Relaxed structures: In0.875Ga0.125As/In0.25Al0.75As0.5Sb0.5 on In0.375Al0.625As(001)

Each layer is strained to the substrate's lattice, and an alloy is one quasirandom cell.

Bulk In0.25Al0.75As0.5Sb0.5, strained in its (001) plane (12 Al, 8 As, 4 In and 8 Sb atoms), relaxed in r2SCAN+rVV10:
32
Lattice="8.235 0 0 0 8.235 0 0 0 12.3549" pbc="T T T"
Al 4.109 4.15 0.565
Al 0.026 4.31 0.663
Al 4.188 8.186 0.675
In 8.151 8.079 0.814
Sb 6.15 4.25 2.198
Sb 2.099 4.176 2.281
As 6.018 8.086 2.275
Sb 2.178 8.206 2.381
In 6.164 1.972 3.758
Al 2.064 2.097 3.903
Al 6.04 6.266 3.875
Al 2.195 6.162 4.004
Sb 8.195 6.205 5.399
As 4.164 6.209 5.45
Sb 0.028 2.021 5.554
Sb 4.083 2.045 5.563
Al 4.225 4.273 6.935
Al 8.107 4.168 7.045
Al 4.118 8.088 7.04
Al 0.009 8.164 7.149
Sb 2.092 4.23 8.463
As 6.122 4.261 8.473
As 2.099 8.069 8.477
As 6.145 8.099 8.471
In 6.074 2.063 9.907
In 2.184 1.946 10.003
Al 6.15 6.181 10.022
Al 2.083 6.255 10.114
As 8.217 6.145 11.404
As 4.136 6.208 11.508
Sb 8.216 2.112 11.62
As 4.165 2.016 11.69

A superlattice of the two layers (18 Al, 34 As, 3 Ga, 27 In and 14 Sb atoms), relaxed in r2SCAN:
96
Lattice="8.235 0 0 0 8.235 0 0 0 37.294" pbc="T T T"
In 8.217 4.146 0.819
Ga 4.119 4.196 0.792
In 0.02 8.204 0.843
In 4.096 8.169 0.774
As 2.154 4.15 2.279
As 6.063 4.144 2.28
As 6.157 0 2.353
As 2.077 8.23 2.405
In 2.088 2.103 3.928
In 6.141 2.087 3.892
In 2.071 6.154 3.944
In 6.156 6.17 3.916
As 4.137 2.068 5.538
As 8.211 2.075 5.48
As 4.124 6.178 5.517
As 8.221 6.17 5.487
In 4.145 4.137 7.103
In 8.202 4.128 7.082
In 4.14 8.224 7.1
In 8.203 8.231 7.082
As 2.058 0.007 8.637
As 2.051 4.115 8.618
As 6.18 4.212 8.722
As 6.166 8.138 8.74
In 2.078 2.073 10.206
In 6.164 2.07 10.204
In 2.076 6.165 10.199
Ga 6.163 6.159 10.204
As 8.14 6.173 11.644
As 0.003 2.054 11.745
As 4.214 6.089 11.721
As 4.123 2.144 11.81
Ga 4.138 4.131 13.225
In 8.224 4.141 13.272
In 4.149 8.215 13.26
In 8.208 8.203 13.27
As 2.181 4.126 14.705
As 6.06 4.115 14.732
As 2.065 8.226 14.804
As 6.176 0 14.875
In 2.114 6.152 16.341
In 2.093 2.079 16.351
In 6.154 2.103 16.386
In 6.126 6.129 16.377
As 0.013 2.144 17.936
As 0.018 6.069 17.871
As 4.118 2.035 18.018
As 4.102 6.18 18.023
Al 0.032 4.14 19.336
Al 4.099 4.105 19.337
Al 4.163 8.225 19.393
In 8.197 8.189 19.405
Sb 6.177 4.202 20.893
As 6.065 8.117 20.898
Sb 2.071 4.129 20.995
Sb 2.157 0.004 21.075
In 6.168 1.945 22.459
Al 6.069 6.278 22.491
Al 2.062 2.09 22.632
Al 2.175 6.161 22.649
As 4.174 6.212 24.062
Sb 8.192 6.21 24.053
Sb 0.022 2.018 24.251
Sb 4.092 2.042 24.253
Al 4.228 4.293 25.578
Al 8.102 4.181 25.7
Al 4.122 8.071 25.681
Al 0.009 8.154 25.808
Sb 2.091 4.238 27.104
As 6.12 4.269 27.118
As 2.103 8.063 27.11
As 6.144 8.095 27.106
In 6.085 2.06 28.533
In 2.18 1.941 28.63
Al 6.154 6.19 28.65
Al 2.081 6.264 28.746
As 8.214 6.173 30.028
As 4.141 6.216 30.11
As 4.17 2.009 30.3
Sb 8.217 2.098 30.261
Al 4.11 4.157 31.493
Al 0.021 4.325 31.607
Al 4.201 8.178 31.636
In 8.139 8.072 31.837
Sb 6.138 4.275 33.12
Sb 2.105 4.208 33.187
As 5.986 8.066 33.289
Sb 2.212 8.189 33.347
In 6.135 2.014 34.68
Al 2.088 2.128 34.776
Al 5.986 6.215 34.879
Al 2.229 6.14 34.969
Sb 8.203 6.189 36.28
Sb 0.055 2.044 36.363
Sb 4.055 2.166 36.475
As 4.134 6.081 36.495
